Relaxed structures from a DFT study of these cases:
- the reaction Ti(CF3COO)3* + CF3COOH(g) → Ti(CF3COO)4* + H* (on O) at a top Ti atom (originally bonded to 5 O) on bare rutile TiO2(110)
- the reaction Ti(CF3COO)4* + 4 H* (on O) → Ti vacancy holding 4 H + Ti(CF3COO)4(g) at a top Ti atom (originally bonded to 5 O) on bare rutile TiO2(110)
- the reaction Ti* + 4 CF3COOH(g) → Ti vacancy holding 4 H + Ti(CF3COO)4(g) at a top Ti atom (originally bonded to 5 O) on bare rutile TiO2(110)
- the etch reaction TiO2(s) + 4 CF3COOH(g) → Ti(CF3COO)4(g) + 2 H2O(g) of bulk TiO2 (P42/mnm)
- a top Ti atom (originally bonded to 5 O) carrying 3 CF3COO (the surface has 3 H on its O atoms) on bare rutile TiO2(110)
- a top Ti atom (originally bonded to 5 O) carrying 4 CF3COO (the surface has 4 H on its O atoms) on bare rutile TiO2(110)

They can include metastable forms and reference structures, such as a clean host or a free molecule. Learned potentials proposed many of the starting structures, and made any amorphous part.

A slab (8 C, 12 F, 16 H, 86 O and 36 Ti atoms), relaxed in r2SCAN+rVV10 with the first 54 atoms held:
158
Lattice="10.9719 0 0 3.3121 10.4601 0 0 0 30" pbc="T T F"
H 0.693 0.504 6
H 3.074 2.247 6
H 5.455 3.991 6
H 7.835 5.734 6
H 10.216 7.477 6
H 12.597 9.221 6
H 6.201 1.511 6.433
O 2.484 1.582 6.391
O 4.865 3.325 6.391
H 8.581 3.255 6.433
H 10.962 4.998 6.433
O 7.245 5.068 6.391
H 2.371 6.741 6.433
O 9.626 6.812 6.391
H 4.751 8.485 6.433
O 12.007 8.555 6.391
H 7.132 10.228 6.433
O 3.415 10.299 6.391
O 6.676 0.872 7.001
O 9.057 2.615 7.001
O 11.438 4.358 7.001
O 2.846 6.102 7.001
O 5.227 7.845 7.001
O 7.608 9.588 7.001
Ti 0 0 8.27
Ti 5.486 0 8.27
O 9.032 0.152 8.27
O 4.321 1.591 8.27
Ti 2.381 1.743 8.27
Ti 7.867 1.743 8.27
O 11.413 1.895 8.27
O 6.701 3.335 8.27
Ti 4.761 3.487 8.27
Ti 10.247 3.487 8.27
O 2.821 3.639 8.27
O 9.082 5.078 8.27
Ti 1.656 5.23 8.27
Ti 7.142 5.23 8.27
O 5.202 5.382 8.27
O 11.463 6.821 8.27
Ti 4.037 6.973 8.27
Ti 9.523 6.973 8.27
O 7.583 7.125 8.27
O 2.871 8.565 8.27
Ti 6.417 8.717 8.27
Ti 11.903 8.717 8.27
O 9.963 8.869 8.27
O 5.252 10.308 8.27
O 6.676 0.872 9.538
O 9.057 2.615 9.538
O 11.438 4.358 9.538
O 2.846 6.102 9.538
O 5.227 7.845 9.538
O 7.608 9.588 9.538
O 2.427 1.737 10.281
O 4.777 3.473 10.287
O 7.166 5.217 10.285
O 9.565 6.976 10.308
O 11.908 8.699 10.312
O 3.322 10.454 10.283
Ti 5.921 4.33 11.426
Ti 13.148 9.576 11.429
O 8.622 0.704 11.532
Ti 1.304 0.896 11.543
Ti 6.706 0.911 11.519
O 10.999 2.45 11.535
O 7.14 2.766 11.534
O 4.798 5.936 11.53
Ti 8.415 6.06 11.453
O 7.187 7.676 11.498
O 3.312 8.005 11.539
Ti 7.641 9.521 11.494
O 5.68 9.724 11.529
O 4.754 1.003 11.563
Ti 3.566 2.542 11.631
O 2.426 4.212 11.568
O 9.5 4.491 11.572
Ti 2.85 6.083 11.615
O 11.879 6.244 11.577
Ti 5.243 7.824 11.611
Ti 10.762 7.837 11.598
O 9.562 9.423 11.573
Ti 9.102 2.573 11.687
Ti 11.472 4.321 11.684
O 0.014 0.017 12.828
O 2.365 1.766 12.774
O 4.816 3.482 12.846
O 7.151 5.24 12.804
O 9.516 6.937 12.854
O 11.948 8.711 12.859
O 6.731 0.938 13.479
O 2.856 6.146 13.514
O 5.276 7.813 13.518
O 7.548 9.514 13.473
O 9.085 2.542 13.586
O 11.422 4.298 13.558
H 2.443 2.975 14.2
Ti 8.862 10.429 14.48
Ti 7.148 5.252 14.577
Ti 3.41 10.417 14.622
Ti 4.822 3.501 14.736
Ti 11.923 8.751 14.749
O 9.974 8.854 14.678
O 4.391 1.583 14.788
O 2.838 3.678 14.756
Ti 9.533 6.965 14.76
Ti 6.352 8.727 14.779
O 9.056 0.126 14.912
O 6.707 3.349 14.877
O 9.039 5.072 14.896
O 5.239 5.372 14.888
O 11.434 6.835 14.894
Ti 3.907 6.887 14.906
O 7.576 7.086 14.911
O 2.881 8.566 14.903
O 5.158 10.08 14.949
Ti 7.924 1.731 15.009
Ti 10.206 3.492 15.034
Ti 12.548 5.206 15.004
O 11.32 1.796 15.192
H 3.656 1.428 15.425
H 1.104 1.865 15.823
O 7.761 9.678 15.996
O 6.546 0.677 16.055
O 8.952 2.631 16.128
O 11.41 4.335 16.104
O 2.85 6.037 16.056
O 5.261 7.777 16.164
O 2.539 1.508 16.831
O 4.769 3.461 16.819
H 5.661 7.132 16.759
O 9.497 7.145 16.816
O 11.84 8.8 16.84
F 7.112 5.568 17.387
Ti 8.704 10.358 17.379
F 3.63 10.362 17.487
C 8.663 7.324 17.73
C 2.545 0.696 17.764
C 5.031 2.929 17.902
C 11.437 9.137 17.953
O 5.394 1.749 18.148
O 3.528 0.072 18.248
O 8.271 8.401 18.207
C 8.035 6.032 18.313
O 10.394 9.783 18.261
C 1.176 0.398 18.429
F 8.931 5.076 18.475
F 13.352 8.022 18.826
F 0.632 1.522 18.897
F 4.62 5.071 18.872
C 4.855 3.798 19.174
C 12.266 8.691 19.184
F 7.382 6.237 19.439
F 4.567 9.971 19.406
F 3.814 3.326 19.874
F 5.946 3.732 19.941
F 11.504 7.894 19.949
F 12.627 9.754 19.91

A slab (8 C, 12 F, 16 H, 86 O and 36 Ti atoms), relaxed in r2SCAN+rVV10 with the first 54 atoms held:
158
Lattice="10.9719 0 0 3.3121 10.4601 0 0 0 30" pbc="T T F"
H 0.693 0.504 6
H 3.074 2.247 6
H 5.455 3.991 6
H 7.835 5.734 6
H 10.216 7.477 6
H 12.597 9.221 6
H 6.201 1.511 6.433
O 2.484 1.582 6.391
O 4.865 3.325 6.391
H 8.581 3.255 6.433
H 10.962 4.998 6.433
O 7.245 5.068 6.391
H 2.371 6.741 6.433
O 9.626 6.812 6.391
H 4.751 8.485 6.433
O 12.007 8.555 6.391
H 7.132 10.228 6.433
O 3.415 10.299 6.391
O 6.676 0.872 7.001
O 9.057 2.615 7.001
O 11.438 4.358 7.001
O 2.846 6.102 7.001
O 5.227 7.845 7.001
O 7.608 9.588 7.001
Ti 0 0 8.27
Ti 5.486 0 8.27
O 9.032 0.152 8.27
O 4.321 1.591 8.27
Ti 2.381 1.743 8.27
Ti 7.867 1.743 8.27
O 11.413 1.895 8.27
O 6.701 3.335 8.27
Ti 4.761 3.487 8.27
Ti 10.247 3.487 8.27
O 2.821 3.639 8.27
O 9.082 5.078 8.27
Ti 1.656 5.23 8.27
Ti 7.142 5.23 8.27
O 5.202 5.382 8.27
O 11.463 6.821 8.27
Ti 4.037 6.973 8.27
Ti 9.523 6.973 8.27
O 7.583 7.125 8.27
O 2.871 8.565 8.27
Ti 6.417 8.717 8.27
Ti 11.903 8.717 8.27
O 9.963 8.869 8.27
O 5.252 10.308 8.27
O 6.676 0.872 9.538
O 9.057 2.615 9.538
O 11.438 4.358 9.538
O 2.846 6.102 9.538
O 5.227 7.845 9.538
O 7.608 9.588 9.538
O 2.433 1.74 10.277
O 4.784 3.462 10.283
O 7.17 5.218 10.281
O 9.564 6.965 10.307
O 11.909 8.691 10.306
O 3.327 10.434 10.272
Ti 5.912 4.323 11.422
Ti 13.133 9.582 11.424
O 8.648 0.711 11.503
Ti 1.3 0.905 11.529
Ti 6.702 0.901 11.536
O 11.006 2.454 11.529
O 7.143 2.763 11.546
O 2.419 4.206 11.548
O 4.802 5.945 11.509
Ti 8.401 6.07 11.457
O 7.185 7.675 11.506
Ti 7.621 9.531 11.502
O 5.679 9.712 11.516
O 4.771 1.005 11.601
Ti 11.459 4.33 11.645
O 9.509 4.491 11.568
Ti 2.844 6.078 11.573
O 11.896 6.244 11.577
Ti 5.237 7.824 11.593
Ti 10.743 7.856 11.609
O 3.306 7.987 11.554
O 9.558 9.413 11.552
Ti 3.541 2.554 11.676
Ti 9.095 2.573 11.662
O 0.016 0.006 12.814
O 2.368 1.726 12.762
O 4.78 3.549 12.839
O 7.15 5.239 12.799
O 11.941 8.712 12.849
O 9.519 6.939 12.856
O 6.826 0.874 13.456
O 2.891 6.069 13.537
O 5.26 7.816 13.535
O 7.534 9.513 13.467
O 9.098 2.551 13.58
O 11.438 4.324 13.552
Ti 5.468 0.078 14.449
Ti 7.13 5.227 14.576
Ti 3.382 10.402 14.606
O 4.509 1.619 14.677
Ti 4.81 3.372 14.733
Ti 4.025 6.919 14.74
O 9.99 8.849 14.687
Ti 9.482 7.023 14.771
Ti 11.902 8.726 14.758
O 9.074 0.113 14.925
O 6.737 3.347 14.87
O 9.047 5.079 14.916
Ti 12.488 5.184 14.929
O 5.267 5.408 14.933
O 11.453 6.824 14.915
O 7.581 7.093 14.911
O 2.892 8.533 14.853
Ti 6.388 8.804 14.874
Ti 7.941 1.72 14.979
Ti 10.167 3.496 15.02
O 2.905 3.736 15.049
O 5.147 10.079 15.006
O 11.271 1.781 15.152
H 2.618 2.993 15.614
H 0.97 1.824 15.877
O 6.547 0.692 16.038
O 7.785 9.684 15.973
O 8.957 2.624 16.121
O 11.449 4.313 16.081
O 2.852 6.152 16.141
O 5.287 7.782 16.171
H 5.723 7.081 16.67
H 3.267 5.593 16.811
O 11.864 8.791 16.843
O 2.282 1.759 16.948
O 4.869 3.404 16.878
O 9.461 7.183 16.853
Ti 8.754 10.434 17.361
F 0.238 0.001 17.467
F 7.112 5.645 17.491
C 2.483 0.816 17.712
C 8.649 7.423 17.772
C 5.189 2.924 17.97
C 11.457 9.139 17.951
O 3.583 0.323 18.092
O 5.631 1.776 18.245
O 8.291 8.528 18.218
O 10.443 9.832 18.251
C 1.238 0.162 18.379
C 7.993 6.176 18.416
F 8.882 5.235 18.686
F 13.292 7.902 18.834
F 4.599 5.058 18.868
F 4.81 9.437 18.907
C 4.981 3.821 19.216
C 12.246 8.638 19.188
F 0.771 0.971 19.334
F 7.295 6.462 19.499
F 6.098 3.909 19.938
F 11.43 7.883 19.941
F 12.671 9.667 19.925
F 4.019 3.29 19.979

A slab (8 C, 12 F, 16 H, 86 O and 36 Ti atoms), relaxed in r2SCAN+rVV10 with the first 54 atoms held:
158
Lattice="10.9719 0 0 3.3121 10.4601 0 0 0 30" pbc="T T F"
H 0.693 0.504 6
H 3.074 2.247 6
H 5.455 3.991 6
H 7.835 5.734 6
H 10.216 7.477 6
H 12.597 9.221 6
H 6.201 1.511 6.433
O 2.484 1.582 6.391
O 4.865 3.325 6.391
H 8.581 3.255 6.433
H 10.962 4.998 6.433
O 7.245 5.068 6.391
H 2.371 6.741 6.433
O 9.626 6.812 6.391
H 4.751 8.485 6.433
O 12.007 8.555 6.391
H 7.132 10.228 6.433
O 3.415 10.299 6.391
O 6.676 0.872 7.001
O 9.057 2.615 7.001
O 11.438 4.358 7.001
O 2.846 6.102 7.001
O 5.227 7.845 7.001
O 7.608 9.588 7.001
Ti 0 0 8.27
Ti 5.486 0 8.27
O 9.032 0.152 8.27
O 4.321 1.591 8.27
Ti 2.381 1.743 8.27
Ti 7.867 1.743 8.27
O 11.413 1.895 8.27
O 6.701 3.335 8.27
Ti 4.761 3.487 8.27
Ti 10.247 3.487 8.27
O 2.821 3.639 8.27
O 9.082 5.078 8.27
Ti 1.656 5.23 8.27
Ti 7.142 5.23 8.27
O 5.202 5.382 8.27
O 11.463 6.821 8.27
Ti 4.037 6.973 8.27
Ti 9.523 6.973 8.27
O 7.583 7.125 8.27
O 2.871 8.565 8.27
Ti 6.417 8.717 8.27
Ti 11.903 8.717 8.27
O 9.963 8.869 8.27
O 5.252 10.308 8.27
O 6.676 0.872 9.538
O 9.057 2.615 9.538
O 11.438 4.358 9.538
O 2.846 6.102 9.538
O 5.227 7.845 9.538
O 7.608 9.588 9.538
O 2.437 1.745 10.281
O 4.779 3.457 10.285
O 7.17 5.214 10.277
O 9.56 6.967 10.302
O 11.908 8.691 10.301
O 3.324 10.442 10.27
Ti 5.892 4.309 11.449
Ti 13.134 9.586 11.426
O 8.638 0.707 11.502
Ti 1.303 0.908 11.524
Ti 6.689 0.902 11.497
O 11.006 2.46 11.526
O 7.147 2.756 11.539
O 4.802 5.949 11.508
Ti 8.377 6.06 11.451
O 7.183 7.674 11.502
O 3.312 7.998 11.535
Ti 7.603 9.535 11.513
O 5.682 9.715 11.515
O 4.775 1.002 11.614
O 2.415 4.213 11.563
Ti 11.449 4.332 11.597
O 9.512 4.489 11.572
Ti 2.829 6.093 11.586
O 11.886 6.24 11.569
Ti 5.233 7.811 11.579
Ti 10.721 7.859 11.593
O 9.564 9.423 11.556
Ti 3.541 2.573 11.707
Ti 9.091 2.565 11.679
O 0.007 0.012 12.817
O 2.357 1.73 12.766
O 4.8 3.543 12.841
O 7.158 5.226 12.793
O 9.517 6.94 12.848
O 11.944 8.716 12.838
O 6.833 0.892 13.475
O 2.889 6.137 13.512
O 5.255 7.822 13.534
O 7.538 9.492 13.467
O 9.093 2.521 13.584
O 11.432 4.315 13.564
Ti 5.423 0.107 14.468
O 4.472 1.613 14.628
Ti 7.142 5.168 14.577
Ti 3.383 10.406 14.616
Ti 4.059 6.899 14.745
Ti 11.902 8.67 14.726
O 9.992 8.847 14.71
Ti 4.678 3.398 14.818
Ti 9.486 7.028 14.756
Ti 7.89 1.648 14.886
O 6.772 3.347 14.914
Ti 10.286 3.551 14.943
O 2.956 3.878 14.92
O 9.052 5.042 14.923
Ti 1.636 5.126 14.938
O 5.269 5.422 14.926
O 11.466 6.838 14.885
O 7.592 7.079 14.928
O 2.897 8.565 14.87
Ti 6.381 8.786 14.861
O 9.062 0.143 14.957
O 5.154 10.083 14.971
O 11.279 1.806 15.169
H 1.086 1.888 15.769
O 6.528 0.708 16.03
O 7.776 9.689 15.978
O 11.439 4.334 16.08
O 8.975 2.617 16.232
O 2.838 6.211 16.155
O 5.278 7.798 16.177
H 2.426 6.883 16.717
H 5.686 7.094 16.696
H 8.504 3.238 16.799
O 9.528 7.098 16.848
O 4.878 3.364 16.874
O 11.942 8.692 16.861
O 2.428 1.615 16.985
Ti 8.749 10.379 17.375
F 7.141 5.583 17.491
F 3.601 10.419 17.483
C 2.554 0.696 17.775
C 8.71 7.338 17.757
C 11.49 9.071 17.946
C 5.18 2.884 17.97
O 3.635 0.16 18.207
O 5.599 1.729 18.249
O 8.34 8.439 18.2
O 10.485 9.789 18.197
C 1.274 0.087 18.415
C 8.054 6.089 18.399
F 8.938 5.119 18.615
F 4.673 5.034 18.879
F 13.24 7.765 18.902
F 4.782 9.35 18.953
C 5.013 3.792 19.214
C 12.223 8.572 19.217
F 0.811 0.911 19.361
F 7.402 6.355 19.51
F 6.157 3.834 19.911
F 12.695 9.595 19.929
F 4.057 3.286 20.001
F 11.362 7.881 19.978

A slab (8 C, 12 F, 16 H, 86 O and 36 Ti atoms), relaxed in r2SCAN+rVV10 with the first 54 atoms held:
158
Lattice="10.9719 0 0 3.3121 10.4601 0 0 0 30" pbc="T T F"
H 0.693 0.504 6
H 3.074 2.247 6
H 5.455 3.991 6
H 7.835 5.734 6
H 10.216 7.477 6
H 12.597 9.221 6
H 6.201 1.511 6.433
O 2.484 1.582 6.391
O 4.865 3.325 6.391
H 8.581 3.255 6.433
H 10.962 4.998 6.433
O 7.245 5.068 6.391
H 2.371 6.741 6.433
O 9.626 6.812 6.391
H 4.751 8.485 6.433
O 12.007 8.555 6.391
H 7.132 10.228 6.433
O 3.415 10.299 6.391
O 6.676 0.872 7.001
O 9.057 2.615 7.001
O 11.438 4.358 7.001
O 2.846 6.102 7.001
O 5.227 7.845 7.001
O 7.608 9.588 7.001
Ti 0 0 8.27
Ti 5.486 0 8.27
O 9.032 0.152 8.27
O 4.321 1.591 8.27
Ti 2.381 1.743 8.27
Ti 7.867 1.743 8.27
O 11.413 1.895 8.27
O 6.701 3.335 8.27
Ti 4.761 3.487 8.27
Ti 10.247 3.487 8.27
O 2.821 3.639 8.27
O 9.082 5.078 8.27
Ti 1.656 5.23 8.27
Ti 7.142 5.23 8.27
O 5.202 5.382 8.27
O 11.463 6.821 8.27
Ti 4.037 6.973 8.27
Ti 9.523 6.973 8.27
O 7.583 7.125 8.27
O 2.871 8.565 8.27
Ti 6.417 8.717 8.27
Ti 11.903 8.717 8.27
O 9.963 8.869 8.27
O 5.252 10.308 8.27
O 6.676 0.872 9.538
O 9.057 2.615 9.538
O 11.438 4.358 9.538
O 2.846 6.102 9.538
O 5.227 7.845 9.538
O 7.608 9.588 9.538
O 2.41 1.715 10.291
O 4.783 3.468 10.277
O 7.169 5.218 10.295
O 9.547 6.954 10.304
O 11.925 8.701 10.296
O 3.347 10.455 10.291
Ti 13.192 9.599 11.437
O 8.64 0.705 11.513
O 11.006 2.453 11.541
O 7.137 2.752 11.548
O 2.42 4.206 11.546
Ti 5.921 4.282 11.464
O 4.802 5.935 11.512
Ti 8.363 6.048 11.487
O 7.193 7.678 11.508
Ti 10.749 7.811 11.491
O 3.312 7.997 11.535
O 9.565 9.411 11.513
Ti 7.631 9.536 11.514
Ti 6.714 0.848 11.566
Ti 1.287 0.897 11.64
O 4.761 0.997 11.561
Ti 3.563 2.528 11.574
Ti 9.092 2.576 11.628
O 9.503 4.502 11.565
Ti 2.858 6.056 11.61
O 11.883 6.25 11.554
Ti 5.23 7.805 11.558
O 5.696 9.725 11.57
Ti 11.459 4.328 11.676
O 2.389 1.782 12.789
O 4.796 3.491 12.825
O 7.154 5.227 12.817
O 11.923 8.712 12.812
O 9.525 6.982 12.879
O 3.31 10.449 12.865
O 6.754 0.812 13.486
O 9.103 2.567 13.542
O 11.425 4.35 13.545
O 2.846 6.113 13.506
O 5.264 7.769 13.487
O 7.656 9.507 13.518
H 2.46 2.981 14.144
Ti 7.12 5.191 14.613
Ti 11.939 8.717 14.598
Ti 5.526 0.055 14.652
Ti 4.786 3.336 14.74
Ti 9.492 7.038 14.748
Ti 6.355 8.682 14.662
Ti 3.442 10.373 14.749
O 4.522 1.579 14.766
O 2.826 3.652 14.761
Ti 8.033 1.75 14.932
O 6.729 3.329 14.857
O 9.057 5.116 14.944
O 5.263 5.363 14.909
Ti 3.946 6.808 14.886
O 7.562 7.085 14.917
O 2.866 8.506 14.889
O 10.021 8.879 14.877
O 5.204 10.088 14.857
O 9.053 0.071 14.976
O 11.347 1.841 15.033
Ti 10.216 3.558 15.004
Ti 12.553 5.229 15.001
O 11.437 6.856 14.959
H 1.207 1.999 15.501
O 6.68 0.854 16.084
O 9.027 2.625 16.092
O 11.441 4.323 16.101
O 2.874 6.005 16.06
O 5.243 7.791 16.126
O 7.617 9.616 16.099
H 5.673 7.156 16.713
H 6.934 0.346 16.869
O 4.699 3.409 16.859
O 9.321 7.253 16.957
O 3.512 10.203 16.958
F 7.07 5.203 17.202
O 4.074 1.416 17.674
C 8.371 7.097 17.72
C 4.473 2.611 17.769
C 4.229 9.663 17.784
Ti 7.338 9.926 17.791
O 5.459 9.925 18.035
F 9.036 4.833 18.078
C 8.004 5.646 18.129
O 7.582 7.966 18.207
F 13.429 8.15 18.243
O 9.358 10.041 18.344
C 3.601 8.612 18.737
F 4.432 7.584 18.939
C 4.717 3.11 19.216
F 4.791 4.431 19.277
F 7.428 5.568 19.315
F 5.894 2.594 19.637
C 9.053 10.141 19.576
F 3.355 9.192 19.919
O 7.865 10.126 19.935
F 3.761 2.688 20.039
F 7.92 0.445 20.094
C 10.204 10.217 20.594
F 10.62 8.967 20.855
F 6.498 0.323 21.727

A molecule (8 C, 12 F, 8 O and 1 Ti atoms), relaxed in r2SCAN+rVV10:
29
pbc="F F F"
Ti -0.001 0.001 0.003
O 1.51 -1.399 -0.521
C 0.764 -1.784 -1.443
C 1.179 -2.912 -2.403
F 0.29 -3.907 -2.331
F 1.196 -2.446 -3.655
F 2.381 -3.381 -2.097
O -0.371 -1.233 -1.599
O -0.468 -1.479 1.349
C -1.707 -1.266 1.162
C -2.73 -2.114 1.937
F -2.55 -3.405 1.644
F -2.545 -1.944 3.249
F -3.971 -1.767 1.624
O -2.06 -0.379 0.36
O 1.523 0.38 1.438
C 0.785 1.266 1.913
C 1.211 2.115 3.122
F 0.331 1.948 4.114
F 1.224 3.405 2.776
F 2.417 1.766 3.548
O -0.353 1.478 1.385
O -0.974 1.403 -1.266
C 0.157 1.787 -1.624
C 0.341 2.91 -2.659
F 1.077 3.89 -2.128
F -0.828 3.403 -3.042
F 0.982 2.425 -3.727
O 1.189 1.236 -1.127

A molecule (8 C, 12 F, 8 O and 1 Ti atoms), relaxed in r2SCAN+rVV10:
29
pbc="F F F"
Ti -0.098 -0.266 -0.033
O 0.447 1.365 -0.691
C 1.197 2.403 -0.338
C 1.19 3.494 -1.432
F 1.966 4.512 -1.09
F 1.633 2.981 -2.588
F -0.057 3.941 -1.621
O 1.809 2.503 0.686
O -1.126 -1.816 0.889
C -2.174 -1.11 0.816
C -3.497 -1.679 1.357
F -3.801 -2.798 0.693
F -3.358 -1.974 2.651
F -4.487 -0.808 1.213
O -2.126 0.036 0.305
O 1.012 -1.563 -1.184
C 0.103 -1.559 -2.059
C 0.306 -2.303 -3.391
F 0.915 -1.475 -4.249
F 1.068 -3.377 -3.216
F -0.863 -2.67 -3.904
O -0.949 -0.905 -1.844
O 1.575 -0.507 1.097
C 1.077 0.23 2
C 1.911 0.619 3.231
F 1.777 -0.356 4.145
F 3.194 0.733 2.917
F 1.475 1.756 3.755
O -0.12 0.59 1.886
